Relaxed structures from a DFT study of these cases:
- Ni on Ir's site in IrAl (Pm-3m)
- Ni on Al's site in IrAl (Pm-3m)

They can include metastable forms and reference structures, such as a clean host or a free molecule. Learned potentials proposed many of the starting structures, and made any amorphous part.

A periodic cell (Al108Ir107Ni, net moment 0.7 μB), relaxed in r2SCAN:
216
Lattice="8.9818 8.9818 8.9818 -8.9818 8.9818 -8.9818 -8.9818 -8.9818 8.9818" pbc="T T T"
Al -7.524 7.524 -7.524
Ir -8.982 5.991 -5.991
Ir -5.994 5.994 -5.994
Ir -5.991 8.982 -5.991
Al -10.478 4.495 -4.495
Al -7.485 4.495 -4.495
Al -4.491 4.491 -4.491
Al -7.488 7.488 -4.493
Al -4.495 7.485 -4.495
Al -4.495 10.478 -4.495
Ir -11.976 2.994 -2.994
Ir -8.982 2.994 -2.994
Ir -5.987 2.994 -2.994
Ir -2.988 2.988 -2.988
Ir -8.982 5.986 -2.994
Ir -5.988 5.988 -2.995
Ir -2.994 5.987 -2.994
Ir -5.986 8.982 -2.994
Ir -2.994 8.982 -2.994
Ir -2.994 11.976 -2.994
Al -13.475 1.494 -1.494
Al -10.478 1.497 -1.497
Al -7.486 1.497 -1.497
Al -4.489 1.494 -1.494
Al -1.458 1.458 -1.458
Al -10.48 4.491 -1.498
Al -7.484 4.491 -1.498
Al -4.486 4.486 -1.497
Al -1.494 4.489 -1.494
Al -7.485 7.485 -1.496
Al -4.491 7.484 -1.498
Al -1.497 7.486 -1.497
Al -4.491 10.48 -1.498
Al -1.497 10.478 -1.497
Al -1.494 13.475 -1.494
Ir -14.953 0 0
Ir -11.957 0 0
Ir -8.982 0 0
Ir -6.006 0 0
Ir -3.01 0 0
Ni 0 0 0
Ir -11.975 2.995 0
Ir -8.982 2.995 0
Ir -5.988 2.995 0
Ir -2.991 2.991 0
Ir 0 3.01 0
Ir -8.982 5.986 0
Ir -5.987 5.987 0
Ir -2.995 5.988 0
Ir 0 6.006 0
Ir -5.986 8.982 0
Ir -2.995 8.982 0
Ir 0 8.982 0
Ir -2.995 11.975 0
Ir 0 11.957 0
Ir 0 14.953 0
Al -13.475 -1.494 1.494
Al -10.478 -1.497 1.497
Al -7.486 -1.497 1.497
Al -4.489 -1.494 1.494
Al -1.458 -1.458 1.458
Al -13.475 1.494 1.494
Al -10.478 1.497 1.497
Al -7.486 1.497 1.497
Al -4.489 1.494 1.494
Al -1.458 1.458 1.458
Al 1.458 1.458 1.458
Al -10.48 4.491 1.498
Al -7.484 4.491 1.498
Al -4.486 4.486 1.497
Al -1.494 4.489 1.494
Al 1.494 4.489 1.494
Al -7.485 7.485 1.496
Al -4.491 7.484 1.498
Al -1.497 7.486 1.497
Al 1.497 7.486 1.497
Al -4.491 10.48 1.498
Al -1.497 10.478 1.497
Al 1.497 10.478 1.497
Al -1.494 13.475 1.494
Al 1.494 13.475 1.494
Ir -11.976 -2.994 2.994
Ir -8.982 -2.994 2.994
Ir -5.987 -2.994 2.994
Ir -2.988 -2.988 2.988
Ir -11.975 0 2.995
Ir -8.982 0 2.995
Ir -5.988 0 2.995
Ir -2.991 0 2.991
Ir 0 0 3.01
Ir -11.976 2.994 2.994
Ir -8.982 2.994 2.994
Ir -5.987 2.994 2.994
Ir -2.988 2.988 2.988
Ir 0 2.991 2.991
Ir 2.988 2.988 2.988
Ir -8.982 5.986 2.994
Ir -5.988 5.988 2.995
Ir -2.994 5.987 2.994
Ir 0 5.988 2.995
Ir 2.994 5.987 2.994
Ir -5.986 8.982 2.994
Ir -2.994 8.982 2.994
Ir 0 8.982 2.995
Ir 2.994 8.982 2.994
Ir -2.994 11.976 2.994
Ir 0 11.975 2.995
Ir 2.994 11.976 2.994
Al -10.478 -4.495 4.495
Al -7.485 -4.495 4.495
Al -4.491 -4.491 4.491
Al -10.48 -1.498 4.491
Al -7.484 -1.498 4.491
Al -4.486 -1.497 4.486
Al -1.494 -1.494 4.489
Al -10.48 1.498 4.491
Al -7.484 1.498 4.491
Al -4.486 1.497 4.486
Al -1.494 1.494 4.489
Al 1.494 1.494 4.489
Al -10.478 4.495 4.495
Al -7.485 4.495 4.495
Al -4.491 4.491 4.491
Al -1.497 4.486 4.486
Al 1.497 4.486 4.486
Al 4.491 4.491 4.491
Al -7.488 7.488 4.493
Al -4.495 7.485 4.495
Al -1.498 7.484 4.491
Al 1.498 7.484 4.491
Al 4.495 7.485 4.495
Al -4.495 10.478 4.495
Al -1.498 10.48 4.491
Al 1.498 10.48 4.491
Al 4.495 10.478 4.495
Ir -8.982 -5.991 5.991
Ir -5.994 -5.994 5.994
Ir -8.982 -2.994 5.986
Ir -5.988 -2.995 5.988
Ir -2.994 -2.994 5.987
Ir -8.982 0 5.986
Ir -5.987 0 5.987
Ir -2.995 0 5.988
Ir 0 0 6.006
Ir -8.982 2.994 5.986
Ir -5.988 2.995 5.988
Ir -2.994 2.994 5.987
Ir 0 2.995 5.988
Ir 2.994 2.994 5.987
Ir -8.982 5.991 5.991
Ir -5.994 5.994 5.994
Ir -2.995 5.988 5.988
Ir 0 5.987 5.987
Ir 2.995 5.988 5.988
Ir 5.994 5.994 5.994
Ir -5.991 8.982 5.991
Ir -2.994 8.982 5.986
Ir 0 8.982 5.986
Ir 2.994 8.982 5.986
Ir 5.991 8.982 5.991
Al -7.524 -7.524 7.524
Al -7.488 -4.493 7.488
Al -4.495 -4.495 7.485
Al -7.485 -1.496 7.485
Al -4.491 -1.498 7.484
Al -1.497 -1.497 7.486
Al -7.485 1.496 7.485
Al -4.491 1.498 7.484
Al -1.497 1.497 7.486
Al 1.497 1.497 7.486
Al -7.488 4.493 7.488
Al -4.495 4.495 7.485
Al -1.498 4.491 7.484
Al 1.498 4.491 7.484
Al 4.495 4.495 7.485
Al -7.524 7.524 7.524
Al -4.493 7.488 7.488
Al -1.496 7.485 7.485
Al 1.496 7.485 7.485
Al 4.493 7.488 7.488
Al 7.524 7.524 7.524
Ir -5.991 -5.991 8.982
Ir -5.986 -2.994 8.982
Ir -2.994 -2.994 8.982
Ir -5.986 0 8.982
Ir -2.995 0 8.982
Ir 0 0 8.982
Ir -5.986 2.994 8.982
Ir -2.994 2.994 8.982
Ir 0 2.995 8.982
Ir 2.994 2.994 8.982
Ir -5.991 5.991 8.982
Ir -2.994 5.986 8.982
Ir 0 5.986 8.982
Ir 2.994 5.986 8.982
Ir 5.991 5.991 8.982
Al -4.495 -4.495 10.478
Al -4.491 -1.498 10.48
Al -1.497 -1.497 10.478
Al -4.491 1.498 10.48
Al -1.497 1.497 10.478
Al 1.497 1.497 10.478
Al -4.495 4.495 10.478
Al -1.498 4.491 10.48
Al 1.498 4.491 10.48
Al 4.495 4.495 10.478
Ir -2.994 -2.994 11.976
Ir -2.995 0 11.975
Ir 0 0 11.957
Ir -2.994 2.994 11.976
Ir 0 2.995 11.975
Ir 2.994 2.994 11.976
Al -1.494 -1.494 13.475
Al -1.494 1.494 13.475
Al 1.494 1.494 13.475
Ir 0 0 14.953

A periodic cell (Al107Ir108Ni, net moment 1 μB), relaxed in r2SCAN:
216
Lattice="8.9818 8.9818 8.9818 -8.9818 8.9818 -8.9818 -8.9818 -8.9818 8.9818" pbc="T T T"
Al -7.485 7.526 -7.485
Ir -5.977 8.971 -5.977
Al -10.478 4.493 -4.492
Al -7.485 4.492 -4.492
Al -4.492 4.493 -4.492
Al -7.485 7.489 -4.495
Al -4.497 7.491 -4.497
Al -4.495 10.479 -4.495
Ir -11.975 2.994 -2.994
Ir -8.982 2.994 -2.994
Ir -5.988 2.994 -2.994
Ir -2.994 2.994 -2.994
Ir -8.982 5.987 -2.993
Ir -5.988 5.987 -2.993
Ir -2.994 5.988 -2.994
Ir -5.99 8.984 -2.987
Ir -2.993 8.982 -2.993
Ir -2.993 11.976 -2.993
Al -13.477 1.497 -1.493
Al -10.48 1.497 -1.496
Al -7.485 1.497 -1.498
Al -4.49 1.497 -1.496
Al -1.493 1.497 -1.493
Al -10.481 4.49 -1.496
Al -7.485 4.491 -1.498
Al -4.489 4.49 -1.496
Al -1.49 4.484 -1.49
Al -7.485 7.486 -1.498
Al -4.492 7.486 -1.499
Al -1.496 7.483 -1.496
Al -4.492 10.479 -1.498
Al -1.498 10.479 -1.498
Al -1.496 13.475 -1.496
Ir -11.969 0.002 0.002
Ir -8.98 0 0
Ir -5.99 0 0
Ir -3.001 0.002 0.002
Ir -11.969 2.992 0.002
Ir -8.98 2.994 0
Ir -5.99 2.994 0
Ir -3.001 2.992 0.002
Ir -0.011 3.005 -0.011
Ir -8.982 5.988 0
Ir -5.988 5.988 0
Ir -2.994 5.988 0
Ir 0.002 5.994 0.002
Ir -5.988 8.982 0.002
Ir -2.994 8.982 0
Ir 0 8.984 0
Ir -2.994 11.976 0
Ir 0 11.974 0
Ir 0.002 14.963 0.002
Al -13.477 -1.493 1.497
Al -10.48 -1.496 1.497
Al -7.485 -1.498 1.497
Al -4.49 -1.496 1.497
Al -1.493 -1.493 1.497
Al -13.514 1.497 1.497
Al -10.482 1.497 1.497
Al -7.485 1.497 1.497
Al -4.488 1.497 1.497
Al -1.456 1.497 1.497
Ni 1.497 1.497 1.497
Al 1.497 4.45 1.497
Al -10.48 4.49 1.497
Al -7.485 4.492 1.497
Al -4.49 4.49 1.497
Al -1.493 4.487 1.497
Al -7.485 7.484 1.497
Al -4.49 7.484 1.497
Al -1.496 7.484 1.497
Al 1.497 7.482 1.497
Al -4.49 10.479 1.497
Al -1.498 10.479 1.497
Al 1.497 10.479 1.497
Al -1.496 13.474 1.497
Al 1.497 13.476 1.497
Ir -11.975 -2.994 2.994
Ir -8.982 -2.994 2.994
Ir -5.988 -2.994 2.994
Ir -2.994 -2.994 2.994
Ir -11.969 0.002 2.992
Ir -8.98 0 2.994
Ir -5.99 0 2.994
Ir -3.001 0.002 2.992
Ir -0.011 -0.011 3.005
Ir -11.969 2.992 2.992
Ir -8.98 2.994 2.994
Ir -5.99 2.994 2.994
Ir -3.001 2.992 2.992
Ir -0.011 3.005 3.005
Ir 3.005 3.005 3.005
Ir -8.982 5.988 2.994
Ir -5.988 5.988 2.994
Ir -2.994 5.988 2.994
Ir 0.002 5.994 2.992
Ir 2.992 5.994 2.992
Ir -5.988 8.982 2.992
Ir -2.994 8.982 2.994
Ir 0 8.984 2.994
Ir 2.994 8.984 2.994
Ir -2.994 11.976 2.994
Ir 0 11.974 2.994
Ir 2.994 11.974 2.994
Ir 0.002 14.963 2.992
Ir 2.992 14.963 2.992
Al 1.497 1.497 4.45
Al -10.478 -4.492 4.493
Al -7.485 -4.492 4.492
Al -4.492 -4.492 4.493
Al -10.481 -1.496 4.49
Al -7.485 -1.498 4.491
Al -4.489 -1.496 4.49
Al -1.49 -1.49 4.484
Al -10.48 1.497 4.49
Al -7.485 1.497 4.492
Al -4.49 1.497 4.49
Al -1.493 1.497 4.487
Al -10.481 4.49 4.49
Al -7.485 4.491 4.491
Al -4.489 4.49 4.49
Al -1.49 4.484 4.484
Al 1.497 4.487 4.487
Al 4.484 4.484 4.484
Al -7.485 7.486 4.492
Al -4.492 7.486 4.493
Al -1.496 7.483 4.49
Al 1.497 7.484 4.49
Al 4.49 7.483 4.49
Al -4.492 10.479 4.492
Al -1.498 10.479 4.491
Al 1.497 10.479 4.492
Al 4.491 10.479 4.491
Ir -8.982 -2.993 5.987
Ir -5.988 -2.993 5.987
Ir -2.994 -2.994 5.988
Ir -8.982 0 5.988
Ir -5.988 0 5.988
Ir -2.994 0 5.988
Ir 0.002 0.002 5.994
Ir -8.982 2.994 5.988
Ir -5.988 2.994 5.988
Ir -2.994 2.994 5.988
Ir 0.002 2.992 5.994
Ir 2.992 2.992 5.994
Ir -8.982 5.987 5.987
Ir -5.988 5.987 5.987
Ir -2.994 5.988 5.988
Ir 0 5.988 5.988
Ir 2.994 5.988 5.988
Ir 5.988 5.988 5.988
Ir -5.99 8.984 5.981
Ir -2.993 8.982 5.987
Ir 0 8.982 5.988
Ir 2.994 8.982 5.988
Ir 5.987 8.982 5.987
Al -7.485 -7.485 7.526
Al -7.485 -4.495 7.489
Al -4.497 -4.497 7.491
Al -7.485 -1.498 7.486
Al -4.492 -1.499 7.486
Al -1.496 -1.496 7.483
Al -7.485 1.497 7.484
Al -4.49 1.497 7.484
Al -1.496 1.497 7.484
Al 1.497 1.497 7.482
Al -7.485 4.492 7.486
Al -4.492 4.493 7.486
Al -1.496 4.49 7.483
Al 1.497 4.49 7.484
Al 4.49 4.49 7.483
Al -7.485 7.489 7.489
Al -4.497 7.491 7.491
Al -1.499 7.486 7.486
Al 1.497 7.484 7.484
Al 4.493 7.486 7.486
Al 7.491 7.491 7.491
Ir -5.977 -5.977 8.971
Ir -5.99 -2.987 8.984
Ir -2.993 -2.993 8.982
Ir -5.988 0.002 8.982
Ir -2.994 0 8.982
Ir 0 0 8.984
Ir -5.988 2.992 8.982
Ir -2.994 2.994 8.982
Ir 0 2.994 8.984
Ir 2.994 2.994 8.984
Ir -5.99 5.981 8.984
Ir -2.993 5.987 8.982
Ir 0 5.988 8.982
Ir 2.994 5.988 8.982
Ir 5.987 5.987 8.982
Ir -5.977 8.971 8.971
Ir 8.971 8.971 8.971
Al -4.495 -4.495 10.479
Al -4.492 -1.498 10.479
Al -1.498 -1.498 10.479
Al -4.49 1.497 10.479
Al -1.498 1.497 10.479
Al 1.497 1.497 10.479
Al -4.492 4.492 10.479
Al -1.498 4.491 10.479
Al 1.497 4.492 10.479
Al 4.491 4.491 10.479
Ir -2.993 -2.993 11.976
Ir -2.994 0 11.976
Ir 0 0 11.974
Ir -2.994 2.994 11.976
Ir 0 2.994 11.974
Ir 2.994 2.994 11.974
Al -1.496 -1.496 13.475
Al -1.496 1.497 13.474
Al 1.497 1.497 13.476
Ir 0.002 0.002 14.963
Ir 0.002 2.992 14.963
Ir 2.992 2.992 14.963
